Relaxed point defects in Tb6PtI10 (P-1)

Each is one defect in a periodic cell, named by the atoms that it adds and removes. Nearby atoms may have rearranged, and its site needn't be the most stable one. Unless it was free, the lattice is the bulk crystal's, which may come from another functional.

Tb in place of one I atom (I29Pt3Tb19, charge -3, atomic moments summing to 0.6 μB), loosely relaxed in r2SCAN+rVV10:
51
Lattice="-3.8991 -5.8685 -8.946 -8.8062 -3.3773 8.9066 -10.1124 9.2537 0.0402" pbc="T T T"
Tb -15.081 2.22 -6.734
I -10.26 -2.564 -6.526
I -6.646 -4.614 -5.758
I -12.705 2.689 -4.795
I -16.413 0.732 -4.182
I -8.867 0.725 -4.229
I -4.928 -1.226 -3.375
I -12.521 -1.278 -3.335
I -8.994 -3.299 -2.56
I -11.368 5.999 -2.526
Tb -14.014 1.19 -2.19
Tb -6.625 1.2 -2.222
I -15.286 4.092 -1.682
I -12.614 -5.156 -1.613
I -7.643 4.098 -1.606
Tb -17.25 -0.69 -1.484
Tb -2.193 -0.571 -1.492
Tb -10.054 -0.606 -1.406
I -18.915 2.016 -0.868
I -11.388 2.273 -0.944
Tb -6.69 -2.436 -0.836
I -3.861 2.011 -0.8
Tb -9.024 6.899 -0.77
Tb -13.805 -2.311 -0.552
Pt -7.685 -0.045 -0.079
Pt -12.693 -9.231 -0.047
Pt -15.118 0.055 -0.045
Tb -13.747 -6.81 0.755
I -3.853 -2.087 0.792
I -18.966 -2.031 0.816
Tb -8.762 2.318 0.766
Tb -16.095 2.384 0.846
Tb -12.674 0.333 1.409
Tb -20.576 0.632 1.446
Tb -5.547 0.537 1.482
I -15.337 -4.201 1.568
I -7.594 -4.08 1.62
I -10.04 5.215 1.638
Tb -9.08 -1.209 2.008
Tb -16.006 -1.233 2.188
I -11.314 -5.79 2.387
I -13.748 3.247 2.476
Tb -12.67 -2.952 2.747
I -17.837 1.26 3.181
I -10.223 1.358 3.321
I -6.539 -0.794 4.083
I -13.878 -0.517 4.337
I -10.181 -2.545 4.742
I -16.176 4.604 5.719
I -12.37 2.507 6.568
Tb -7.718 -2.178 6.708

Tb in place of one I atom (I29Pt3Tb19, charge -5, atomic moments summing to 0.7 μB), loosely relaxed in r2SCAN+rVV10:
51
Lattice="-3.8991 -5.8685 -8.946 -8.8062 -3.3773 8.9066 -10.1124 9.2537 0.0402" pbc="T T T"
Tb -15.111 2.239 -6.769
I -10.264 -2.631 -6.524
I -6.65 -4.603 -5.721
I -12.698 2.623 -4.82
I -8.833 0.744 -4.21
I -16.408 0.765 -4.165
I -4.921 -1.254 -3.395
I -12.501 -1.296 -3.342
I -11.403 6.053 -2.563
I -8.962 -3.305 -2.524
Tb -13.993 1.184 -2.195
Tb -6.559 1.17 -2.186
I -12.686 -5.162 -1.651
I -15.247 4.088 -1.677
I -7.679 4.08 -1.601
Tb -17.276 -0.68 -1.48
Tb -10.085 -0.607 -1.36
Tb -2.375 -0.557 -1.333
I -11.393 2.318 -0.988
I -18.928 2.022 -0.893
I -3.821 2.208 -0.887
Tb -6.608 -2.396 -0.831
Tb -9.076 6.891 -0.776
Tb -13.761 -2.278 -0.531
Pt -7.687 -0.063 -0.076
Pt -15.148 0.095 -0.068
Tb -13.784 -6.859 0.729
I -18.977 -2.016 0.841
Tb -8.787 2.26 0.787
I -3.82 -2.285 0.912
Tb -16.093 2.411 0.861
Tb -5.392 0.483 1.33
Tb -12.645 0.346 1.396
Tb -20.617 0.636 1.436
I -15.305 -4.195 1.595
I -7.568 -4.07 1.594
I -10.042 5.202 1.652
Tb -9.184 -1.206 1.983
Tb -15.95 -1.208 2.184
I -11.335 -5.794 2.339
I -13.736 3.248 2.503
Tb -12.634 -2.939 2.759
I -17.856 1.258 3.168
I -10.231 1.378 3.388
I -6.524 -0.768 4.037
I -13.855 -0.498 4.354
I -10.149 -2.644 4.785
I -16.211 4.603 5.707
I -12.382 2.535 6.56
Tb -7.728 -2.158 6.689
Pt -8.797 -3.36 8.871

Pt in place of one Tb atom (I30Pt4Tb17, charge +1), relaxed in r2SCAN+rVV10:
51
Lattice="-3.8991 -5.8685 -8.946 -8.8062 -3.3773 8.9066 -10.1124 9.2537 0.0402" pbc="T T T"
Tb -15.051 2.263 -6.697
I -10.203 -2.488 -6.535
I -6.598 -4.513 -5.755
I -12.709 2.686 -4.8
I -16.463 0.735 -4.367
I -8.877 0.754 -4.139
I -12.353 -1.297 -3.36
I -4.913 -1.274 -3.212
I -8.925 -3.344 -2.448
I -11.388 5.914 -2.445
Pt -14.747 -0.074 -2.244
Tb -6.528 1.174 -2.154
Tb -17.351 -0.541 -1.768
I -12.787 -5.198 -1.744
I -7.676 4.065 -1.647
Tb -9.844 -0.613 -1.514
Tb -2.181 -0.628 -1.539
I -15.284 4.035 -1.507
Tb -14.039 -2.388 -1.082
Tb -6.553 -2.454 -0.807
I -11.487 1.987 -0.757
I -18.91 2.056 -0.846
I -3.79 2.06 -0.811
Tb -9.054 6.873 -0.765
Pt -12.687 -9.202 -0.057
Pt -7.617 -0.005 0.014
Pt -15.179 0.123 0.248
I -18.885 -1.913 0.742
Tb -13.748 -6.803 0.757
I -11.498 -1.982 0.841
I -3.796 -2.006 0.804
Tb -8.706 2.418 0.77
Tb -16.266 2.522 0.902
I -15.094 -3.88 1.529
Tb -5.414 0.649 1.53
Tb -20.622 0.672 1.562
Tb -12.95 0.7 1.645
I -7.556 -4.026 1.7
I -10.015 5.235 1.661
Tb -8.676 -1.161 2.212
I -11.378 -5.802 2.36
Tb -16.286 -1.14 2.369
I -13.922 3.351 2.582
I -17.897 1.338 3.269
I -10.282 1.306 3.27
I -13.909 -0.72 4.235
I -6.319 -0.723 4.17
I -10.074 -2.608 4.742
I -16.214 4.619 5.712
I -12.718 2.44 6.63
Tb -7.707 -2.177 6.7

Pt in place of one Tb atom (I30Pt4Tb17, charge -1, atomic moments summing to 1.4 μB), relaxed in r2SCAN+rVV10:
51
Lattice="-3.8991 -5.8685 -8.946 -8.8062 -3.3773 8.9066 -10.1124 9.2537 0.0402" pbc="T T T"
Tb -15.037 2.248 -6.674
I -10.194 -2.488 -6.527
I -6.589 -4.521 -5.75
I -12.7 2.673 -4.781
I -16.559 0.773 -4.382
I -8.883 0.761 -4.134
I -12.324 -1.3 -3.327
I -4.902 -1.253 -3.21
I -8.895 -3.326 -2.46
I -11.387 5.925 -2.457
Pt -14.774 -0.021 -2.325
Tb -6.535 1.188 -2.161
I -12.749 -5.151 -1.7
Tb -17.305 -0.543 -1.673
I -15.283 4.091 -1.562
I -7.672 4.08 -1.642
Tb -9.821 -0.597 -1.491
Tb -2.169 -0.611 -1.509
Tb -14.108 -2.287 -1.025
Tb -6.543 -2.424 -0.788
I -11.442 2.024 -0.782
I -18.942 2.069 -0.842
I -3.785 2.06 -0.817
Tb -9.058 6.879 -0.753
Pt -12.684 -9.211 -0.05
Pt -7.605 0.005 0.02
Pt -15.19 0.085 0.242
Tb -13.731 -6.817 0.751
I -18.962 -1.982 0.781
I -11.463 -2.017 0.846
I -3.79 -2.009 0.811
Tb -8.701 2.403 0.779
Tb -16.217 2.487 0.82
Tb -20.624 0.645 1.545
Tb -5.418 0.643 1.516
I -15.104 -3.977 1.576
Tb -12.968 0.688 1.573
I -7.573 -4.042 1.694
I -10.049 5.209 1.658
Tb -8.673 -1.161 2.21
Tb -16.299 -1.199 2.282
I -11.372 -5.831 2.391
I -13.919 3.356 2.573
I -17.875 1.324 3.22
I -10.274 1.307 3.286
I -13.923 -0.723 4.196
I -6.32 -0.702 4.179
I -10.081 -2.606 4.744
I -16.211 4.628 5.734
I -12.729 2.423 6.642
Tb -7.719 -2.16 6.709

Pt in place of one Tb atom (I30Pt4Tb17, charge -3), loosely relaxed in r2SCAN+rVV10:
51
Lattice="-3.8991 -5.8685 -8.946 -8.8062 -3.3773 8.9066 -10.1124 9.2537 0.0402" pbc="T T T"
Pt -4.015 -5.847 -8.867
Tb -14.974 2.229 -6.562
I -10.309 -2.675 -6.271
I -6.625 -4.586 -5.679
I -12.787 2.693 -4.603
I -16.503 0.617 -4.21
I -8.925 0.791 -4.09
I -12.555 -1.251 -3.153
I -4.898 -1.231 -3.172
I -8.841 -3.152 -2.576
I -11.237 5.952 -2.323
Tb -14.274 1.205 -2.199
Tb -6.528 1.214 -2.154
I -12.695 -5.128 -1.587
I -7.722 4.023 -1.643
Tb -2.067 -0.6 -1.492
I -15.077 4.185 -1.511
Tb -17.77 -0.558 -1.357
Tb -9.834 -0.568 -1.448
I -18.652 2.533 -1.333
Tb -14.305 -2.382 -0.802
Tb -6.534 -2.364 -0.762
I -11.46 2.067 -0.775
I -3.751 2.065 -0.769
Tb -8.774 6.994 -0.613
Pt -15.334 0.007 0.008
Pt -7.619 0.019 0.03
Pt -20.107 0.015 0.123
I -18.69 -2.748 0.821
I -3.742 -2.002 0.848
Tb -16.436 2.376 0.785
Tb -8.689 2.406 0.832
Tb -13.58 -6.782 0.938
I -11.471 -2.017 0.854
Tb -13.15 0.621 1.497
Tb -5.411 0.611 1.525
I -7.622 -4.027 1.618
I -15.076 -4.03 1.715
I -9.973 5.2 1.742
Tb -16.472 -1.152 2.175
Tb -8.714 -1.179 2.222
I -14.004 3.351 2.433
I -11.355 -5.869 2.54
I -18.071 1.252 3.122
I -10.374 1.273 3.22
I -6.36 -0.747 4.129
I -14.042 -0.714 4.17
I -9.941 -2.551 4.852
I -16.339 4.518 5.527
I -12.652 2.609 6.361
Tb -7.423 -2.186 6.941

Pt in place of one Tb atom (I30Pt4Tb17, charge -2, atomic moments summing to 0.7 μB), relaxed in r2SCAN+rVV10:
51
Lattice="-3.8991 -5.8685 -8.946 -8.8062 -3.3773 8.9066 -10.1124 9.2537 0.0402" pbc="T T T"
Tb -15.038 2.25 -6.675
I -10.193 -2.497 -6.514
I -6.583 -4.505 -5.769
I -12.709 2.695 -4.778
I -16.617 0.854 -4.432
I -8.89 0.759 -4.119
I -12.328 -1.265 -3.298
I -4.896 -1.249 -3.218
I -8.885 -3.32 -2.472
I -11.368 5.927 -2.456
Pt -14.936 0.026 -2.37
Tb -6.536 1.191 -2.171
I -12.738 -5.137 -1.696
Tb -17.351 -0.584 -1.615
I -15.275 4.107 -1.603
I -7.674 4.077 -1.631
Tb -9.827 -0.6 -1.483
Tb -2.151 -0.608 -1.516
Tb -14.116 -2.2 -0.985
Tb -6.535 -2.425 -0.795
I -11.419 2.024 -0.764
I -3.778 2.047 -0.82
I -18.959 2.076 -0.842
Tb -9.037 6.895 -0.745
Pt -12.679 -9.2 -0.051
Pt -7.599 0.003 0.015
Pt -15.168 0.048 0.259
Tb -13.726 -6.8 0.737
I -19.021 -2.027 0.838
I -3.781 -2.007 0.774
Tb -16.181 2.417 0.757
Tb -8.701 2.393 0.791
I -11.421 -2.038 0.859
Tb -20.607 0.645 1.536
Tb -5.411 0.634 1.507
I -15.087 -3.989 1.59
Tb -12.943 0.672 1.6
I -7.548 -4.053 1.67
I -10.073 5.206 1.652
Tb -8.663 -1.179 2.2
Tb -16.318 -1.21 2.256
I -11.371 -5.837 2.401
I -13.919 3.354 2.568
I -17.868 1.327 3.202
I -10.236 1.298 3.307
I -13.934 -0.732 4.217
I -6.32 -0.693 4.177
I -10.055 -2.624 4.735
I -16.222 4.625 5.721
Tb -7.703 -2.148 6.717
I -12.731 2.395 6.685

Pt in place of one Tb atom (I30Pt4Tb17, charge -4, atomic moments summing to 0.6 μB), relaxed in r2SCAN+rVV10:
51
Lattice="-3.8991 -5.8685 -8.946 -8.8062 -3.3773 8.9066 -10.1124 9.2537 0.0402" pbc="T T T"
Tb -14.978 2.226 -6.592
I -10.332 -2.701 -6.242
I -6.629 -4.585 -5.667
I -12.787 2.694 -4.598
I -16.487 0.597 -4.22
I -8.911 0.785 -4.093
I -4.917 -1.239 -3.182
I -12.554 -1.247 -3.149
I -8.86 -3.138 -2.566
I -11.229 5.95 -2.351
Tb -14.275 1.211 -2.203
Tb -6.516 1.219 -2.143
I -12.73 -5.125 -1.603
I -7.73 4.029 -1.634
Tb -2.096 -0.614 -1.513
I -15.062 4.188 -1.487
Tb -17.767 -0.55 -1.361
Tb -9.827 -0.552 -1.447
I -18.607 2.573 -1.391
Tb -14.304 -2.383 -0.79
Tb -6.528 -2.356 -0.758
I -11.46 2.07 -0.771
I -3.764 2.075 -0.759
Tb -8.766 7.033 -0.591
Pt -15.316 0.01 0.006
Pt -7.618 0.022 0.035
Pt -20.088 0.013 0.089
Pt -0.149 0.02 0.073
I -18.677 -2.808 0.832
I -11.471 -2.013 0.847
Tb -16.471 2.351 0.772
Tb -8.69 2.408 0.826
Tb -13.583 -6.806 0.925
I -3.758 -2.004 0.855
Tb -13.15 0.625 1.501
Tb -5.405 0.605 1.527
I -7.639 -4.034 1.6
I -15.051 -4.016 1.736
I -9.994 5.186 1.724
Tb -16.504 -1.142 2.144
Tb -8.721 -1.187 2.217
I -14.021 3.35 2.425
I -11.35 -5.863 2.537
I -17.943 1.303 3.245
I -10.371 1.271 3.22
I -6.38 -0.76 4.125
I -14.046 -0.719 4.166
I -9.941 -2.566 4.827
I -16.341 4.535 5.524
I -12.645 2.592 6.368
Tb -7.419 -2.183 6.991

Pt in place of one I atom (I29Pt4Tb18, charge -1), relaxed in r2SCAN+rVV10:
51
Lattice="-3.8991 -5.8685 -8.946 -8.8062 -3.3773 8.9066 -10.1124 9.2537 0.0402" pbc="T T T"
Tb -15.099 2.205 -6.721
I -10.223 -2.54 -6.495
I -6.64 -4.61 -5.761
I -12.759 2.703 -4.757
I -16.474 0.747 -4.157
I -8.906 0.725 -4.193
I -12.574 -1.227 -3.338
I -4.952 -1.306 -3.195
I -8.985 -3.332 -2.533
I -11.388 5.942 -2.481
Tb -14.105 1.219 -2.195
Tb -6.621 1.157 -2.212
I -12.657 -5.184 -1.649
I -15.286 4.082 -1.629
I -7.638 4.083 -1.63
Tb -17.287 -0.687 -1.486
Tb -2.206 -0.617 -1.505
Tb -10.026 -0.677 -1.367
I -11.405 2.204 -0.887
Tb -6.682 -2.419 -0.816
I -18.944 2.01 -0.841
I -3.852 2.023 -0.802
Tb -9.052 6.866 -0.767
Tb -13.886 -2.33 -0.699
Pt -15.133 0.003 0.013
Pt -7.691 -0.001 -0.018
Tb -13.76 -6.842 0.741
Pt -11.408 -1.805 0.72
I -3.85 -2.073 0.822
I -18.99 -2.048 0.834
Tb -16.153 2.381 0.847
Tb -8.699 2.411 0.793
Tb -12.814 0.476 1.453
Tb -20.618 0.646 1.485
Tb -5.522 0.557 1.517
I -15.111 -4.072 1.637
I -7.564 -4.091 1.639
I -10.068 5.213 1.661
Tb -8.953 -1.227 2.062
Tb -16.198 -1.204 2.221
I -11.395 -5.861 2.399
I -13.819 3.298 2.5
I -17.88 1.258 3.206
I -10.235 1.342 3.287
I -6.45 -0.784 4.134
I -13.909 -0.716 4.213
I -10.137 -2.634 4.754
I -16.168 4.585 5.751
I -12.439 2.498 6.53
Tb -7.732 -2.204 6.69
Pt -8.809 -3.376 8.9

Pt in place of one I atom (I29Pt4Tb18, charge -3), relaxed in r2SCAN+rVV10:
51
Lattice="-3.8991 -5.8685 -8.946 -8.8062 -3.3773 8.9066 -10.1124 9.2537 0.0402" pbc="T T T"
Tb -15.096 2.187 -6.718
I -10.293 -2.579 -6.482
I -6.652 -4.633 -5.743
I -12.731 2.627 -4.768
I -8.906 0.73 -4.199
I -16.46 0.739 -4.142
I -12.554 -1.262 -3.309
I -4.95 -1.311 -3.192
I -8.926 -3.312 -2.63
I -11.383 5.953 -2.514
Tb -6.63 1.148 -2.204
Tb -14.077 1.197 -2.173
I -12.706 -5.225 -1.641
I -15.265 4.067 -1.636
I -7.659 4.066 -1.587
Tb -2.212 -0.614 -1.484
Tb -17.262 -0.687 -1.445
Tb -10.046 -0.686 -1.322
I -18.926 2.005 -0.853
I -11.429 2.242 -0.928
Tb -6.699 -2.454 -0.81
I -3.875 2.028 -0.791
Tb -9.055 6.872 -0.755
Tb -13.795 -2.362 -0.631
Pt -15.107 0.001 0.045
Pt -7.66 -0.049 -0.037
Pt -0.017 -0.009 0.008
Pt -11.436 -1.791 0.723
Tb -13.771 -6.87 0.757
I -3.852 -2.094 0.822
Tb -8.774 2.288 0.797
Tb -16.14 2.378 0.848
I -18.986 -2.059 0.858
Tb -12.768 0.535 1.476
Tb -5.536 0.529 1.519
Tb -20.632 0.647 1.473
I -15.159 -4.099 1.658
I -7.497 -4.121 1.67
I -10.077 5.181 1.659
Tb -9.042 -1.247 2.018
Tb -16.177 -1.2 2.228
I -11.391 -5.841 2.36
I -13.825 3.33 2.525
I -17.888 1.261 3.202
I -10.246 1.349 3.372
I -6.506 -0.801 4.137
I -13.919 -0.687 4.243
I -10.158 -2.662 4.739
I -16.15 4.582 5.768
I -12.418 2.507 6.567
Tb -7.754 -2.21 6.71

Pt in place of one I atom (I29Pt4Tb18, charge -2, atomic moments summing to 0.6 μB), relaxed in r2SCAN+rVV10:
51
Lattice="-3.8991 -5.8685 -8.946 -8.8062 -3.3773 8.9066 -10.1124 9.2537 0.0402" pbc="T T T"
Tb -15.1 2.2 -6.726
I -10.252 -2.547 -6.501
I -6.638 -4.615 -5.759
I -12.753 2.679 -4.768
I -8.902 0.727 -4.199
I -16.464 0.751 -4.154
I -12.552 -1.225 -3.325
I -4.945 -1.306 -3.199
I -8.958 -3.309 -2.585
I -11.38 5.949 -2.494
Tb -14.088 1.213 -2.177
Tb -6.621 1.157 -2.218
I -12.669 -5.213 -1.656
I -15.286 4.074 -1.637
I -7.643 4.079 -1.61
Tb -17.257 -0.684 -1.468
Tb -2.209 -0.615 -1.505
Tb -10.043 -0.671 -1.326
I -11.415 2.243 -0.918
Tb -6.692 -2.433 -0.821
I -18.941 2.003 -0.846
I -3.856 2.021 -0.8
Tb -9.047 6.867 -0.763
Tb -13.842 -2.359 -0.68
Pt -15.106 0.003 0.029
Pt -7.657 -0.019 -0.031
Pt -0.007 -0.003 -0.009
Tb -13.767 -6.85 0.739
Pt -11.452 -1.777 0.718
I -3.848 -2.076 0.814
I -18.989 -2.042 0.839
Tb -8.73 2.346 0.788
Tb -16.147 2.378 0.847
Tb -12.774 0.532 1.474
Tb -20.625 0.648 1.479
Tb -5.527 0.553 1.522
I -15.143 -4.09 1.644
I -7.542 -4.098 1.648
I -10.062 5.205 1.659
Tb -9.031 -1.22 2.022
Tb -16.18 -1.2 2.218
I -11.398 -5.861 2.38
I -13.828 3.332 2.509
I -17.887 1.261 3.202
I -10.227 1.385 3.34
I -6.476 -0.788 4.125
I -13.908 -0.701 4.218
I -10.151 -2.643 4.746
I -16.158 4.589 5.762
I -12.435 2.498 6.536
Tb -7.74 -2.201 6.686

I in place of one Tb atom (I31Pt3Tb17, charge -2), loosely relaxed in r2SCAN+rVV10:
51
Lattice="-3.8991 -5.8685 -8.946 -8.8062 -3.3773 8.9066 -10.1124 9.2537 0.0402" pbc="T T T"
Pt -3.9 -5.847 -8.922
I -10.142 -2.407 -6.682
Tb -15.076 2.235 -6.626
I -6.59 -4.485 -5.73
I -12.631 2.626 -4.847
I -17.248 1.01 -4.534
I -8.861 0.67 -4.139
I -11.986 -1.897 -3.3
I -4.887 -1.246 -3.215
I -8.658 -3.409 -2.428
I -14.487 0.437 -2.42
I -11.392 5.921 -2.439
Tb -6.532 1.18 -2.17
Tb -17.295 -0.376 -1.763
I -7.695 4.075 -1.67
I -12.905 -5.222 -1.642
Tb -9.752 -0.709 -1.501
Tb -2.157 -0.589 -1.525
I -15.187 4.134 -1.475
Tb -14.083 -2.231 -1.019
I -11.38 1.945 -0.81
I -19.012 2.147 -0.816
I -3.794 2.076 -0.831
Tb -6.458 -2.407 -0.722
Tb -9.065 6.88 -0.716
Pt -7.58 0.005 0.032
Pt -15.284 0.019 0.235
I -3.742 -1.963 0.729
I -18.929 -1.936 0.652
Tb -13.755 -6.834 0.787
Tb -8.698 2.391 0.764
Tb -16.241 2.486 0.846
I -11.431 -2.069 0.853
I -15.123 -3.968 1.474
Tb -20.61 0.642 1.514
Tb -12.991 0.652 1.541
Tb -5.413 0.654 1.541
I -10.105 5.191 1.69
I -7.506 -4.004 1.766
Tb -16.322 -1.21 2.237
Tb -8.701 -1.161 2.202
I -11.387 -5.852 2.424
I -13.883 3.357 2.537
I -17.898 1.308 3.24
I -10.306 1.308 3.237
I -13.951 -0.715 4.189
I -6.593 -0.367 4.264
I -10.071 -2.624 4.736
I -16.277 4.639 5.762
I -12.646 2.619 6.436
Tb -7.735 -2.143 6.744

I in place of one Tb atom (I31Pt3Tb17, charge -4), relaxed in r2SCAN+rVV10:
51
Lattice="-3.8991 -5.8685 -8.946 -8.8062 -3.3773 8.9066 -10.1124 9.2537 0.0402" pbc="T T T"
Tb -15.1 2.21 -6.6
I -10.388 -2.707 -6.249
I -6.713 -4.599 -5.657
I -12.834 2.706 -4.655
I -16.455 0.534 -4.228
I -8.959 0.796 -4.157
I -12.56 -1.26 -3.185
I -4.938 -1.264 -3.239
I -8.891 -3.196 -2.59
I -11.18 5.97 -2.343
Tb -14.245 1.21 -2.238
Tb -6.538 1.191 -2.171
Tb -11.399 -7.972 -1.857
I -7.807 3.988 -1.674
I -12.773 -5.15 -1.625
I -18.531 2.502 -1.639
Tb -9.844 -0.573 -1.507
Tb -2.207 -0.634 -1.535
I -15.058 4.177 -1.53
Tb -17.654 -0.569 -1.333
Tb -14.27 -2.39 -0.8
Tb -6.548 -2.369 -0.802
I -11.472 2.066 -0.805
I -3.805 2.096 -0.773
Tb -8.842 7.021 -0.484
Pt -15.278 0.003 -0.017
Pt -7.661 -0.008 -0.003
Pt -0.241 -0.004 0.021
I -18.537 -3.013 0.556
I -19.941 0.234 0.726
Tb -16.459 2.346 0.736
I -11.475 -2.032 0.816
I -3.814 -2.028 0.842
Tb -8.709 2.379 0.786
Tb -13.712 -6.819 0.919
I -7.719 -4.095 1.536
Tb -13.134 0.631 1.502
Tb -5.455 0.592 1.479
I -10.03 5.167 1.729
I -15.035 -3.981 1.753
Tb -16.536 -1.132 2.111
Tb -8.739 -1.216 2.175
I -13.998 3.381 2.387
I -11.445 -5.88 2.526
I -10.366 1.24 3.207
I -17.552 1.43 3.465
I -14.009 -0.773 4.144
I -6.403 -0.817 4.076
I -9.865 -2.596 4.866
I -16.272 4.638 5.754
I -12.56 2.652 6.261

I in place of one Tb atom (I31Pt3Tb17, charge -1, atomic moments summing to 0.7 μB), loosely relaxed in r2SCAN+rVV10:
51
Lattice="-3.8991 -5.8685 -8.946 -8.8062 -3.3773 8.9066 -10.1124 9.2537 0.0402" pbc="T T T"
Pt -3.903 -5.845 -8.917
I -10.144 -2.408 -6.668
Tb -15.077 2.23 -6.63
I -6.594 -4.491 -5.727
I -12.644 2.636 -4.835
I -17.282 0.954 -4.59
I -8.868 0.689 -4.144
I -12.01 -1.865 -3.289
I -4.888 -1.246 -3.221
I -11.393 5.921 -2.454
I -8.672 -3.407 -2.429
I -14.542 0.454 -2.426
Tb -6.528 1.181 -2.165
Tb -17.351 -0.368 -1.834
I -7.697 4.075 -1.665
I -12.91 -5.21 -1.629
Tb -9.747 -0.707 -1.499
Tb -2.157 -0.59 -1.535
I -15.188 4.116 -1.478
Tb -14.031 -2.221 -0.993
I -11.392 1.941 -0.795
I -18.996 2.144 -0.827
I -3.794 2.078 -0.828
Tb -6.455 -2.413 -0.732
Tb -9.085 6.874 -0.72
Pt -7.576 0 0.03
Pt -15.25 0.035 0.23
I -18.922 -1.924 0.632
I -3.74 -1.969 0.729
Tb -13.757 -6.838 0.797
Tb -8.688 2.389 0.771
Tb -16.257 2.469 0.815
I -11.426 -2.069 0.868
I -15.118 -3.93 1.476
Tb -20.617 0.643 1.522
Tb -5.413 0.652 1.546
Tb -12.912 0.653 1.586
I -10.102 5.188 1.698
I -7.495 -4.022 1.756
Tb -8.673 -1.169 2.206
Tb -16.337 -1.204 2.253
I -11.379 -5.845 2.409
I -13.917 3.302 2.54
I -17.875 1.313 3.227
I -10.286 1.296 3.264
I -13.948 -0.712 4.184
I -6.594 -0.367 4.278
I -10.066 -2.622 4.727
I -16.29 4.634 5.754
I -12.611 2.653 6.472
Tb -7.753 -2.143 6.744

I in place of one Tb atom (I31Pt3Tb17, charge -3, atomic moments summing to 0.6 μB), relaxed in r2SCAN+rVV10:
51
Lattice="-3.8991 -5.8685 -8.946 -8.8062 -3.3773 8.9066 -10.1124 9.2537 0.0402" pbc="T T T"
Tb -15.077 2.214 -6.579
I -10.374 -2.697 -6.266
I -6.69 -4.598 -5.661
I -12.831 2.704 -4.644
I -16.453 0.534 -4.237
I -8.959 0.779 -4.16
I -12.563 -1.254 -3.181
I -4.937 -1.265 -3.223
I -8.894 -3.195 -2.596
I -11.186 5.975 -2.315
Tb -14.249 1.21 -2.224
Tb -6.552 1.192 -2.189
Tb -11.38 -7.957 -1.928
I -7.809 3.979 -1.679
I -12.752 -5.147 -1.612
I -18.535 2.5 -1.63
Tb -9.852 -0.575 -1.504
Tb -2.184 -0.619 -1.514
I -15.063 4.176 -1.529
Tb -17.649 -0.577 -1.351
Tb -14.274 -2.384 -0.8
Tb -6.565 -2.386 -0.805
I -11.474 2.067 -0.802
I -3.803 2.092 -0.779
Tb -8.823 6.975 -0.514
Pt -15.304 0.007 -0.008
Pt -7.653 -0.007 -0.007
Pt -0.21 -0.002 0.013
I -18.549 -2.996 0.555
I -20.04 0.229 0.689
Tb -16.452 2.368 0.749
I -11.479 -2.032 0.821
I -3.806 -2.025 0.838
Tb -8.712 2.378 0.794
Tb -13.691 -6.798 0.93
Tb -13.144 0.63 1.504
Tb -5.456 0.599 1.49
I -7.705 -4.085 1.558
I -15.05 -3.999 1.74
I -10.021 5.177 1.73
Tb -16.519 -1.143 2.134
Tb -8.742 -1.211 2.175
I -13.998 3.379 2.394
I -11.441 -5.884 2.544
I -10.371 1.241 3.202
I -17.58 1.412 3.446
I -14.007 -0.781 4.144
I -6.399 -0.811 4.078
I -9.875 -2.585 4.886
I -16.27 4.627 5.743
I -12.556 2.65 6.259

I in place of one Pt atom (I31Pt2Tb18, charge -1, atomic moments summing to 1.2 μB), relaxed in r2SCAN+rVV10:
51
Lattice="-3.8991 -5.8685 -8.946 -8.8062 -3.3773 8.9066 -10.1124 9.2537 0.0402" pbc="T T T"
Tb -15.173 2.109 -6.629
I -10.158 -2.649 -6.437
I -6.54 -4.599 -5.752
I -12.75 2.679 -4.841
I -8.848 0.745 -4.155
I -16.509 0.721 -4.139
I -4.923 -1.32 -3.314
I -12.521 -1.262 -3.202
I -8.856 -3.314 -2.52
I -11.44 6.061 -2.387
Tb -14.175 1.196 -2.198
Tb -6.442 1.157 -2.189
I -12.729 -5.164 -1.666
I -7.687 4.043 -1.676
I -15.218 4.079 -1.627
Tb -9.766 -0.62 -1.508
Tb -2.533 -0.538 -1.385
Tb -17.557 -0.536 -1.321
I -19.045 2.275 -0.93
I -3.767 2.358 -0.947
Tb -14.226 -2.371 -0.801
Tb -6.49 -2.391 -0.802
I -11.394 2.061 -0.834
Tb -9.011 6.747 -0.757
I -22.799 0.013 0.016
Pt -15.222 0.025 0.007
Pt -7.578 -0.019 -0.02
Tb -13.827 -6.749 0.755
I -11.415 -2.059 0.831
Tb -16.332 2.387 0.796
Tb -8.583 2.374 0.8
I -19.054 -2.328 0.902
I -3.778 -2.307 0.92
Tb -5.212 0.54 1.297
Tb -20.248 0.56 1.417
Tb -13.044 0.627 1.505
I -7.594 -4.077 1.626
I -15.125 -4.035 1.677
I -10.099 5.169 1.666
Tb -8.631 -1.184 2.192
Tb -16.38 -1.139 2.173
I -11.38 -6.057 2.386
I -13.966 3.318 2.509
I -10.293 1.267 3.201
I -17.868 1.34 3.337
I -13.974 -0.727 4.144
I -6.301 -0.717 4.13
I -10.07 -2.679 4.837
I -16.273 4.61 5.766
I -12.651 2.649 6.43
Tb -7.662 -2.099 6.622
